Relaxed structures from a DFT study of Cr on Rh's site at the coherent twin boundary on (111) in Rh (Fm-3m)

They can include metastable forms and reference structures, such as a clean host or a free molecule. Learned potentials proposed many of the starting structures, and made any amorphous part.

A guest at one site (CrRh191, net moment 0.5 μB), relaxed in r2SCAN:
192
Lattice="8.0634 -4.6554 0 0 9.3109 0 0 0 35.1183" pbc="T T T"
Rh 4.03 -2.327 0.001
Rh 6.721 -2.327 0.001
Rh 0.001 0.001 0.002
Rh 2.688 0.011 0.013
Rh 5.374 0.001 0.002
Rh 1.353 2.322 0.013
Rh 4.022 2.322 0.013
Rh 6.718 2.329 0.001
Rh 0 4.653 0.001
Rh 2.688 4.654 0.002
Rh 5.376 4.653 0.001
Rh 1.346 6.984 0.001
Rh 5.376 -3.104 2.193
Rh 1.355 -0.757 2.193
Rh 4.021 -0.757 2.193
Rh 6.719 -0.776 2.193
Rh 0.022 1.552 2.193
Cr 2.688 1.552 2.191
Rh 5.353 1.552 2.193
Rh 1.355 3.86 2.193
Rh 4.021 3.86 2.193
Rh 6.72 3.88 2.193
Rh 0 6.207 2.193
Rh 2.688 6.207 2.193
Rh 6.721 -3.88 4.387
Rh 2.688 -1.55 4.385
Rh 5.375 -1.55 4.387
Rh 1.353 0.781 4.374
Rh 4.023 0.781 4.374
Rh 6.718 0.775 4.387
Rh 0.001 3.103 4.385
Rh 2.688 3.093 4.374
Rh 5.374 3.103 4.385
Rh 1.345 5.43 4.387
Rh 4.03 5.43 4.387
Rh 0 7.761 4.387
Rh 4.032 -2.324 6.574
Rh 6.722 -2.33 6.574
Rh 2.688 0.002 6.572
Rh 5.381 -0.003 6.585
Rh 1.346 2.326 6.572
Rh 4.03 2.326 6.572
Rh 6.717 2.326 6.574
Rh 0.003 4.654 6.574
Rh 2.688 4.662 6.585
Rh 5.373 4.654 6.574
Rh 8.058 4.652 6.585
Rh 1.343 6.986 6.574
Rh 5.376 -3.104 8.776
Rh 1.345 -0.776 8.777
Rh 4.031 -0.776 8.777
Rh 6.718 -0.775 8.775
Rh 0 1.552 8.777
Rh 2.688 1.552 8.773
Rh 5.375 1.552 8.777
Rh 1.344 3.879 8.777
Rh 4.032 3.879 8.777
Rh 6.721 3.881 8.775
Rh 0 6.207 8.776
Rh 2.688 6.205 8.775
Rh 4.031 -2.328 10.976
Rh 6.72 -2.327 10.976
Rh 0 0 10.977
Rh 2.688 0 10.976
Rh 5.375 0 10.977
Rh 1.344 2.328 10.976
Rh 4.031 2.328 10.976
Rh 6.72 2.329 10.976
Rh -0.001 4.655 10.976
Rh 2.688 4.655 10.977
Rh 5.376 4.655 10.976
Rh 1.345 6.983 10.976
Rh 6.72 -3.88 13.164
Rh 2.688 -1.552 13.164
Rh 5.376 -1.552 13.164
Rh 1.344 0.776 13.165
Rh 4.032 0.776 13.165
Rh 6.72 0.776 13.164
Rh 0 3.104 13.164
Rh 2.688 3.104 13.165
Rh 5.376 3.104 13.164
Rh 1.344 5.431 13.164
Rh 4.032 5.431 13.164
Rh 0 7.759 13.164
Rh 5.376 -3.104 15.361
Rh 1.344 -0.776 15.361
Rh 4.032 -0.776 15.361
Rh 6.72 -0.776 15.361
Rh 0 1.552 15.361
Rh 2.688 1.552 15.361
Rh 5.376 1.552 15.361
Rh 1.344 3.879 15.361
Rh 4.032 3.879 15.361
Rh 6.72 3.88 15.361
Rh 0 6.207 15.361
Rh 2.688 6.207 15.361
Rh 4.032 -2.328 17.557
Rh 6.72 -2.328 17.557
Rh 0 0 17.557
Rh 2.688 0 17.557
Rh 5.376 0 17.557
Rh 1.344 2.328 17.557
Rh 4.032 2.328 17.557
Rh 6.719 2.328 17.557
Rh 0 4.655 17.557
Rh 2.688 4.656 17.557
Rh 5.376 4.655 17.557
Rh 1.344 6.983 17.557
Rh 6.72 -3.88 19.752
Rh 2.688 -1.552 19.752
Rh 5.376 -1.552 19.752
Rh 1.344 0.776 19.752
Rh 4.032 0.776 19.752
Rh 6.719 0.776 19.752
Rh 0 3.104 19.752
Rh 2.688 3.104 19.752
Rh 5.376 3.104 19.752
Rh 1.344 5.431 19.752
Rh 4.032 5.431 19.752
Rh 0 7.759 19.752
Rh 5.376 -3.104 21.949
Rh 1.344 -0.776 21.949
Rh 4.032 -0.776 21.949
Rh 6.719 -0.776 21.949
Rh 0 1.552 21.949
Rh 2.688 1.552 21.949
Rh 5.376 1.552 21.949
Rh 1.344 3.88 21.949
Rh 4.032 3.88 21.949
Rh 6.72 3.88 21.949
Rh 0 6.207 21.949
Rh 2.688 6.207 21.949
Rh 4.032 -2.328 24.137
Rh 6.72 -2.328 24.137
Rh 0 0 24.137
Rh 2.688 0 24.136
Rh 5.376 0 24.137
Rh 1.344 2.328 24.136
Rh 4.032 2.328 24.136
Rh 6.719 2.328 24.137
Rh 0 4.655 24.137
Rh 2.688 4.656 24.137
Rh 5.376 4.655 24.137
Rh 1.344 6.983 24.137
Rh 6.72 -3.88 26.338
Rh 2.688 -1.551 26.337
Rh 5.376 -1.552 26.338
Rh 1.344 0.776 26.337
Rh 4.031 0.776 26.337
Rh 6.719 0.776 26.338
Rh 0.001 3.103 26.337
Rh 2.688 3.103 26.337
Rh 5.375 3.103 26.337
Rh 1.344 5.431 26.338
Rh 4.032 5.431 26.338
Rh 0 7.759 26.338
Rh 4.032 -2.328 28.537
Rh 6.72 -2.328 28.537
Rh 2.688 0 28.538
Rh 5.377 -0.001 28.539
Rh 1.344 2.327 28.538
Rh 4.031 2.327 28.538
Rh 6.719 2.328 28.537
Rh 0 4.655 28.537
Rh 2.688 4.657 28.539
Rh 5.376 4.655 28.537
Rh 8.062 4.655 28.539
Rh 1.344 6.983 28.537
Rh 5.376 -3.104 30.725
Rh 1.344 -0.775 30.724
Rh 4.032 -0.775 30.724
Rh 6.72 -0.776 30.726
Rh 0 1.552 30.724
Rh 2.688 1.552 30.729
Rh 5.375 1.552 30.724
Rh 1.344 3.879 30.724
Rh 4.031 3.879 30.724
Rh 6.719 3.879 30.726
Rh 0 6.207 30.725
Rh 2.688 6.207 30.726
Rh 6.722 -3.877 32.923
Rh 5.373 -1.551 32.923
Rh 8.058 -1.549 32.912
Rh 1.346 0.777 32.925
Rh 4.03 0.777 32.925
Rh 6.717 0.778 32.923
Rh 2.688 3.102 32.925
Rh 5.381 3.107 32.912
Rh 1.343 5.428 32.923
Rh 4.032 5.428 32.923
Rh 0.003 7.76 32.923
Rh 2.688 7.753 32.912

A guest at one site (CrRh191), relaxed in r2SCAN:
192
Lattice="8.0634 -4.6554 0 0 9.3109 0 0 0 35.1183" pbc="T T T"
Rh 4.032 -2.328 -0.002
Rh 6.72 -2.328 -0.002
Rh 2.688 0.001 -0.001
Rh 5.377 -0.001 0.001
Rh 1.344 2.327 -0.001
Rh 4.031 2.327 -0.001
Rh 6.719 2.328 -0.002
Rh 0 4.655 -0.002
Rh 2.688 4.657 0.001
Rh 5.376 4.655 -0.002
Rh 8.062 4.655 0.001
Rh 1.344 6.983 -0.002
Rh 5.376 -3.104 2.195
Rh 1.344 -0.775 2.194
Rh 4.031 -0.775 2.194
Rh 6.719 -0.776 2.195
Rh 0.001 1.552 2.194
Rh 2.688 1.552 2.199
Rh 5.375 1.552 2.194
Rh 1.344 3.879 2.194
Rh 4.031 3.879 2.194
Rh 6.72 3.88 2.195
Rh 0 6.207 2.195
Rh 2.688 6.207 2.195
Rh 6.721 -3.878 4.393
Rh 5.373 -1.551 4.393
Rh 8.057 -1.548 4.381
Rh 1.345 0.777 4.397
Rh 4.03 0.777 4.397
Rh 6.718 0.778 4.393
Rh 2.688 3.102 4.397
Rh 5.382 3.107 4.381
Rh 1.343 5.429 4.393
Rh 4.032 5.429 4.393
Rh 0.002 7.76 4.393
Rh 2.688 7.752 4.381
Rh 4.03 -2.325 6.581
Rh 6.723 -2.327 6.581
Rh 0.001 0 6.58
Rh 2.688 0.012 6.597
Rh 5.375 0 6.58
Rh 1.354 2.322 6.597
Rh 4.021 2.322 6.597
Rh 6.717 2.328 6.581
Rh 0.001 4.653 6.581
Rh 2.688 4.655 6.58
Rh 5.374 4.653 6.581
Rh 1.346 6.986 6.581
Rh 5.376 -3.104 8.777
Rh 1.351 -0.758 8.777
Rh 4.025 -0.758 8.777
Rh 6.719 -0.776 8.777
Rh 0.019 1.549 8.777
Rh 5.357 1.549 8.777
Cr 2.688 1.552 8.777
Rh 1.356 3.865 8.777
Rh 4.02 3.865 8.777
Rh 6.72 3.88 8.777
Rh 0 6.207 8.777
Rh 2.688 6.207 8.777
Rh 4.03 -2.325 10.974
Rh 6.723 -2.327 10.974
Rh 0.001 0 10.974
Rh 2.688 0.012 10.957
Rh 5.375 0 10.974
Rh 1.354 2.322 10.957
Rh 4.021 2.322 10.957
Rh 6.717 2.328 10.974
Rh 0.001 4.653 10.974
Rh 2.688 4.655 10.974
Rh 5.374 4.653 10.974
Rh 1.346 6.986 10.974
Rh 6.721 -3.878 13.162
Rh 5.373 -1.551 13.162
Rh 8.057 -1.548 13.174
Rh 1.345 0.777 13.158
Rh 4.03 0.777 13.158
Rh 6.718 0.778 13.162
Rh 2.688 3.102 13.158
Rh 5.382 3.107 13.174
Rh 1.343 5.429 13.162
Rh 4.032 5.429 13.162
Rh 0.002 7.76 13.162
Rh 2.688 7.752 13.174
Rh 5.376 -3.104 15.36
Rh 1.344 -0.775 15.36
Rh 4.031 -0.775 15.36
Rh 6.719 -0.776 15.359
Rh 0.001 1.552 15.36
Rh 2.688 1.552 15.355
Rh 5.375 1.552 15.36
Rh 1.344 3.879 15.36
Rh 4.031 3.879 15.36
Rh 6.72 3.88 15.359
Rh 0 6.207 15.36
Rh 2.688 6.207 15.359
Rh 4.032 -2.328 17.556
Rh 6.72 -2.328 17.556
Rh 2.688 0.001 17.555
Rh 5.377 -0.001 17.553
Rh 1.344 2.327 17.555
Rh 4.031 2.327 17.555
Rh 6.719 2.328 17.556
Rh 0 4.655 17.556
Rh 2.688 4.657 17.553
Rh 5.376 4.655 17.556
Rh 8.062 4.655 17.553
Rh 1.344 6.983 17.556
Rh 6.72 -3.88 19.751
Rh 2.688 -1.551 19.751
Rh 5.376 -1.552 19.751
Rh 1.344 0.776 19.751
Rh 4.031 0.776 19.751
Rh 6.72 0.776 19.751
Rh 0 3.103 19.751
Rh 2.688 3.103 19.751
Rh 5.375 3.103 19.751
Rh 1.344 5.431 19.751
Rh 4.032 5.431 19.751
Rh 0 7.759 19.751
Rh 5.376 -3.104 21.948
Rh 1.344 -0.776 21.948
Rh 4.032 -0.776 21.948
Rh 6.719 -0.776 21.947
Rh 0 1.552 21.948
Rh 2.688 1.552 21.949
Rh 5.376 1.552 21.948
Rh 1.344 3.88 21.948
Rh 4.032 3.88 21.948
Rh 6.72 3.88 21.947
Rh 0 6.207 21.948
Rh 2.688 6.207 21.947
Rh 4.032 -2.328 24.136
Rh 6.72 -2.328 24.136
Rh 0 0 24.136
Rh 2.688 0 24.136
Rh 5.376 0 24.136
Rh 1.344 2.328 24.136
Rh 4.032 2.328 24.136
Rh 6.72 2.328 24.136
Rh 0 4.655 24.136
Rh 2.688 4.656 24.136
Rh 5.376 4.655 24.136
Rh 1.344 6.983 24.136
Rh 6.719 -3.879 26.336
Rh 2.688 -1.552 26.336
Rh 5.376 -1.552 26.336
Rh 1.344 0.776 26.336
Rh 4.032 0.776 26.336
Rh 6.72 0.776 26.336
Rh 0 3.104 26.336
Rh 2.688 3.103 26.336
Rh 5.376 3.104 26.336
Rh 1.344 5.431 26.336
Rh 4.032 5.431 26.336
Rh 0 7.759 26.336
Rh 4.032 -2.328 28.537
Rh 6.72 -2.328 28.537
Rh 0 0 28.537
Rh 2.688 0 28.537
Rh 5.376 0 28.537
Rh 1.344 2.328 28.537
Rh 4.032 2.328 28.537
Rh 6.72 2.328 28.537
Rh 0 4.655 28.537
Rh 2.688 4.656 28.537
Rh 5.376 4.655 28.537
Rh 1.344 6.983 28.537
Rh 5.376 -3.104 30.725
Rh 1.344 -0.776 30.725
Rh 4.032 -0.776 30.725
Rh 6.719 -0.776 30.726
Rh 0 1.552 30.725
Rh 2.688 1.552 30.724
Rh 5.376 1.552 30.725
Rh 1.344 3.88 30.725
Rh 4.032 3.88 30.725
Rh 6.72 3.88 30.726
Rh 0 6.207 30.725
Rh 2.688 6.207 30.726
Rh 6.72 -3.88 32.922
Rh 2.688 -1.551 32.922
Rh 5.376 -1.552 32.922
Rh 1.344 0.776 32.922
Rh 4.031 0.776 32.922
Rh 6.72 0.776 32.922
Rh 0 3.103 32.922
Rh 2.688 3.103 32.922
Rh 5.375 3.103 32.922
Rh 1.344 5.431 32.922
Rh 4.032 5.431 32.922
Rh 0 7.759 32.922

A guest at one site (CrRh191, net moment 0.2 μB), relaxed in r2SCAN:
192
Lattice="8.0634 -4.6554 0 0 9.3109 0 0 0 35.1183" pbc="T T T"
Rh 4.032 -2.328 0
Rh 6.72 -2.328 -0.002
Rh 0 0 0.003
Rh 2.687 0 -0.002
Rh 5.376 0 0
Rh 1.343 2.327 -0.002
Rh 4.032 2.328 0
Rh 6.719 2.328 -0.002
Rh 0 4.656 0
Rh 2.688 4.655 0
Rh 5.376 4.655 -0.002
Rh 1.344 6.984 -0.002
Rh 5.37 -3.1 2.185
Rh 1.342 -0.775 2.199
Rh 4.029 -0.774 2.197
Rh 6.719 -0.779 2.197
Rh 0 1.55 2.199
Rh 2.693 1.555 2.185
Rh 5.379 1.553 2.197
Rh 1.344 3.876 2.197
Rh 4.034 3.882 2.197
Rh 6.721 3.881 2.199
Rh 0 6.201 2.185
Rh 2.685 6.208 2.197
Rh 6.729 -3.885 4.406
Rh 2.687 -1.551 4.394
Rh 5.376 -1.554 4.394
Rh 1.334 0.77 4.406
Rh 4.03 0.776 4.394
Rh 6.721 0.777 4.394
Rh 0 3.102 4.394
Rh 2.687 3.102 4.394
Rh 5.377 3.104 4.394
Rh 1.343 5.433 4.394
Rh 4.033 5.432 4.394
Rh 0 7.77 4.406
Rh 4.032 -2.328 6.578
Rh 6.731 -2.348 6.578
Cr 0 0 6.593
Rh 2.665 0 6.578
Rh 5.376 0 6.579
Rh 1.333 2.308 6.578
Rh 4.032 2.328 6.578
Rh 6.731 2.348 6.578
Rh 0 4.656 6.578
Rh 2.688 4.655 6.579
Rh 5.399 4.656 6.578
Rh 1.332 7.003 6.578
Rh 5.376 -3.104 8.775
Rh 1.341 -0.774 8.761
Rh 4.03 -0.776 8.775
Rh 6.72 -0.777 8.775
Rh 0 1.549 8.761
Rh 2.687 1.552 8.775
Rh 5.377 1.553 8.775
Rh 1.343 3.878 8.775
Rh 4.033 3.88 8.775
Rh 6.722 3.881 8.761
Rh 0 6.208 8.775
Rh 2.687 6.208 8.775
Rh 4.031 -2.327 10.976
Rh 6.718 -2.329 10.976
Rh 0 0 10.966
Rh 2.688 0.002 10.976
Rh 5.376 0 10.976
Rh 1.346 2.326 10.976
Rh 4.033 2.328 10.976
Rh 6.721 2.327 10.976
Rh 0 4.654 10.976
Rh 2.688 4.655 10.976
Rh 5.376 4.657 10.976
Rh 1.342 6.982 10.976
Rh 6.72 -3.88 13.162
Rh 2.687 -1.551 13.163
Rh 5.375 -1.552 13.163
Rh 1.343 0.775 13.162
Rh 4.032 0.777 13.163
Rh 6.72 0.775 13.163
Rh 0 3.103 13.163
Rh 2.689 3.104 13.163
Rh 5.377 3.104 13.163
Rh 1.344 5.431 13.163
Rh 4.031 5.432 13.163
Rh 0 7.76 13.162
Rh 5.376 -3.104 15.36
Rh 1.344 -0.776 15.36
Rh 4.032 -0.776 15.359
Rh 6.72 -0.776 15.359
Rh 0 1.552 15.36
Rh 2.688 1.552 15.36
Rh 5.375 1.552 15.359
Rh 1.344 3.88 15.359
Rh 4.031 3.879 15.359
Rh 6.72 3.88 15.36
Rh 0 6.207 15.36
Rh 2.688 6.207 15.359
Rh 4.032 -2.328 17.555
Rh 6.72 -2.328 17.556
Rh 0 0 17.555
Rh 2.688 0 17.556
Rh 5.376 0 17.555
Rh 1.344 2.328 17.556
Rh 4.032 2.328 17.555
Rh 6.72 2.328 17.556
Rh 0 4.656 17.555
Rh 2.688 4.655 17.555
Rh 5.376 4.655 17.556
Rh 1.344 6.983 17.556
Rh 6.72 -3.88 19.752
Rh 2.688 -1.552 19.751
Rh 5.376 -1.552 19.751
Rh 1.344 0.776 19.752
Rh 4.032 0.776 19.751
Rh 6.719 0.776 19.751
Rh 0 3.104 19.751
Rh 2.688 3.104 19.751
Rh 5.376 3.104 19.751
Rh 1.344 5.431 19.751
Rh 4.032 5.431 19.751
Rh 0 7.759 19.752
Rh 5.376 -3.104 21.948
Rh 1.344 -0.776 21.949
Rh 4.032 -0.776 21.948
Rh 6.72 -0.776 21.948
Rh 0 1.552 21.949
Rh 2.688 1.552 21.948
Rh 5.376 1.552 21.948
Rh 1.344 3.88 21.948
Rh 4.032 3.879 21.948
Rh 6.72 3.88 21.949
Rh 0 6.207 21.948
Rh 2.688 6.207 21.948
Rh 4.032 -2.328 24.136
Rh 6.719 -2.328 24.136
Rh 0 0 24.136
Rh 2.688 0 24.136
Rh 5.376 0 24.136
Rh 1.344 2.328 24.136
Rh 4.032 2.328 24.136
Rh 6.72 2.328 24.136
Rh 0 4.655 24.136
Rh 2.688 4.655 24.136
Rh 5.376 4.655 24.136
Rh 1.344 6.983 24.136
Rh 6.72 -3.88 26.336
Rh 2.688 -1.552 26.337
Rh 5.376 -1.552 26.337
Rh 1.344 0.776 26.336
Rh 4.032 0.776 26.337
Rh 6.719 0.776 26.337
Rh 0 3.104 26.337
Rh 2.688 3.104 26.337
Rh 5.376 3.104 26.337
Rh 1.344 5.431 26.337
Rh 4.032 5.431 26.337
Rh 0 7.759 26.336
Rh 4.031 -2.328 28.538
Rh 6.719 -2.328 28.537
Rh 0 0 28.537
Rh 2.688 0 28.537
Rh 5.376 0 28.538
Rh 1.344 2.328 28.537
Rh 4.032 2.328 28.538
Rh 6.719 2.328 28.537
Rh 0 4.655 28.538
Rh 2.688 4.655 28.538
Rh 5.375 4.655 28.537
Rh 1.344 6.983 28.537
Rh 5.376 -3.104 30.725
Rh 1.343 -0.776 30.725
Rh 4.032 -0.776 30.726
Rh 6.72 -0.776 30.726
Rh 0 1.551 30.725
Rh 2.687 1.552 30.725
Rh 5.376 1.552 30.726
Rh 1.344 3.879 30.726
Rh 4.032 3.879 30.726
Rh 6.72 3.88 30.725
Rh 0 6.208 30.725
Rh 2.688 6.207 30.726
Rh 6.72 -3.88 32.922
Rh 2.689 -1.552 32.924
Rh 5.376 -1.552 32.921
Rh 1.344 0.776 32.922
Rh 4.032 0.776 32.921
Rh 6.72 0.776 32.921
Rh 0 3.105 32.924
Rh 2.688 3.104 32.921
Rh 5.375 3.103 32.924
Rh 1.344 5.431 32.921
Rh 4.032 5.431 32.921
Rh 0 7.759 32.922

A guest at one site (CrRh191, net moment 0.1 μB), relaxed in r2SCAN:
192
Lattice="8.0634 -4.6554 0 0 9.3109 0 0 0 35.1183" pbc="T T T"
Rh 4.029 -2.327 0.001
Rh 0.002 0.001 0.002
Rh 2.686 0.001 0.002
Rh 5.373 0.002 0.001
Rh 1.344 2.326 0.002
Rh 6.722 2.329 0.001
Rh -0.001 4.652 0.001
Rh 2.688 4.652 0.001
Rh 5.378 4.657 0.001
Rh 5.377 -3.103 2.196
Rh 1.344 -0.765 2.209
Rh 4.03 -0.775 2.197
Rh 6.719 -0.778 2.196
Rh 0.01 1.546 2.209
Rh 2.678 1.546 2.209
Rh 5.374 1.553 2.196
Rh 1.344 3.878 2.197
Rh 4.032 3.878 2.196
Rh 6.721 3.88 2.197
Rh 0.002 6.208 2.196
Rh 2.686 6.208 2.196
Rh 6.742 -3.879 4.389
Rh 5.375 -1.552 4.39
Rh 2.677 -1.533 4.389
Cr 1.344 0.776 4.39
Rh 4.01 0.776 4.389
Rh 6.72 0.776 4.389
Rh 0.011 3.084 4.389
Rh 2.677 3.084 4.389
Rh 5.376 3.104 4.39
Rh 1.344 5.431 4.39
Rh 4.032 5.431 4.389
Rh 0.011 7.778 4.389
Rh 4.031 -2.325 6.574
Rh 6.72 -2.328 6.573
Rh 0.012 0.007 6.561
Rh 2.675 0.007 6.561
Rh 5.373 -0.001 6.574
Rh 1.344 2.313 6.561
Rh 4.031 2.327 6.573
Rh 6.72 2.33 6.574
Rh 0.002 4.654 6.574
Rh 2.686 4.654 6.574
Rh 5.378 4.655 6.574
Rh 1.344 6.984 6.573
Rh 5.377 -3.105 8.774
Rh 1.344 -0.775 8.772
Rh 4.036 -0.778 8.787
Rh 6.721 -0.776 8.774
Rh 0.001 1.551 8.772
Rh 2.687 1.551 8.772
Rh 5.374 1.55 8.774
Rh 1.344 3.884 8.787
Rh 4.03 3.879 8.774
Rh 6.715 3.877 8.787
Rh -0.001 6.209 8.774
Rh 2.688 6.209 8.774
Rh 4.033 -2.328 10.977
Rh 6.72 -2.328 10.976
Rh 0 0 10.974
Rh 2.688 0 10.974
Rh 5.376 -0.001 10.977
Rh 1.344 2.328 10.974
Rh 4.031 2.328 10.976
Rh 6.719 2.327 10.977
Rh 0 4.656 10.977
Rh 2.688 4.656 10.977
Rh 5.375 4.655 10.977
Rh 1.344 6.984 10.976
Rh 6.72 -3.879 13.164
Rh 2.687 -1.551 13.164
Rh 5.375 -1.552 13.165
Rh 1.344 0.776 13.163
Rh 4.031 0.776 13.164
Rh 6.72 0.776 13.162
Rh 0 3.103 13.164
Rh 2.688 3.103 13.164
Rh 5.376 3.104 13.165
Rh 1.344 5.431 13.165
Rh 4.032 5.431 13.162
Rh 0 7.759 13.164
Rh 5.376 -3.104 15.361
Rh 1.344 -0.776 15.361
Rh 4.032 -0.776 15.361
Rh 6.72 -0.776 15.361
Rh 0 1.552 15.361
Rh 2.688 1.552 15.361
Rh 5.375 1.552 15.361
Rh 1.344 3.88 15.361
Rh 4.032 3.879 15.361
Rh 6.719 3.879 15.361
Rh 0 6.208 15.361
Rh 2.688 6.208 15.361
Rh 4.032 -2.328 17.556
Rh 6.72 -2.328 17.557
Rh 0 0 17.556
Rh 2.688 0 17.556
Rh 5.376 0 17.556
Rh 1.344 2.328 17.556
Rh 4.032 2.328 17.557
Rh 6.719 2.328 17.556
Rh 0 4.656 17.556
Rh 2.688 4.656 17.556
Rh 5.376 4.655 17.556
Rh 1.344 6.983 17.557
Rh 6.719 -3.88 19.752
Rh 2.688 -1.552 19.752
Rh 5.376 -1.552 19.752
Rh 1.344 0.776 19.752
Rh 4.032 0.776 19.752
Rh 6.72 0.776 19.752
Rh 0 3.104 19.752
Rh 2.688 3.104 19.752
Rh 5.376 3.104 19.752
Rh 1.344 5.431 19.752
Rh 4.032 5.431 19.752
Rh 0 7.759 19.752
Rh 5.376 -3.104 21.949
Rh 1.344 -0.776 21.949
Rh 4.032 -0.776 21.949
Rh 6.72 -0.776 21.949
Rh 0 1.552 21.949
Rh 2.688 1.552 21.949
Rh 5.376 1.552 21.949
Rh 1.344 3.88 21.949
Rh 4.032 3.879 21.949
Rh 6.719 3.88 21.949
Rh 0 6.207 21.949
Rh 2.688 6.207 21.949
Rh 4.032 -2.328 24.137
Rh 6.719 -2.328 24.136
Rh 0 0 24.136
Rh 2.688 0 24.136
Rh 5.376 0 24.137
Rh 1.344 2.328 24.136
Rh 4.032 2.328 24.136
Rh 6.719 2.328 24.137
Rh 0 4.656 24.137
Rh 2.688 4.656 24.137
Rh 5.376 4.655 24.137
Rh 1.344 6.983 24.136
Rh 6.72 -3.879 26.337
Rh 2.688 -1.552 26.337
Rh 5.376 -1.552 26.338
Rh 1.344 0.776 26.336
Rh 4.032 0.776 26.337
Rh 6.72 0.776 26.337
Rh 0 3.104 26.337
Rh 2.688 3.104 26.337
Rh 5.376 3.104 26.338
Rh 1.344 5.431 26.338
Rh 4.032 5.431 26.337
Rh 0 7.759 26.337
Rh 4.032 -2.328 28.538
Rh 6.72 -2.328 28.538
Rh 0 0 28.537
Rh 2.687 0 28.537
Rh 5.376 0 28.538
Rh 1.344 2.327 28.537
Rh 4.031 2.328 28.538
Rh 6.719 2.328 28.538
Rh 0 4.655 28.538
Rh 2.688 4.655 28.538
Rh 5.376 4.655 28.538
Rh 1.344 6.984 28.538
Rh 5.376 -3.104 30.725
Rh 1.344 -0.776 30.725
Rh 4.033 -0.776 30.727
Rh 6.719 -0.776 30.725
Rh 0 1.552 30.725
Rh 2.688 1.552 30.725
Rh 5.376 1.552 30.725
Rh 1.344 3.881 30.727
Rh 4.032 3.879 30.725
Rh 6.719 3.879 30.727
Rh 0 6.207 30.725
Rh 2.688 6.207 30.725
Rh 6.72 -3.88 32.921
Rh 2.688 -1.551 32.921
Rh 5.376 -1.552 32.923
Rh 1.344 0.776 32.925
Rh 4.031 0.776 32.921
Rh 6.72 0.776 32.922
Rh 0 3.103 32.921
Rh 2.687 3.103 32.921
Rh 5.376 3.104 32.923
Rh 1.344 5.431 32.923
Rh 4.032 5.431 32.922
Rh 0 7.76 32.921
Rh 6.714 -2.325 35.108
Rh 4.037 2.331 35.108
Rh 1.344 6.977 35.108
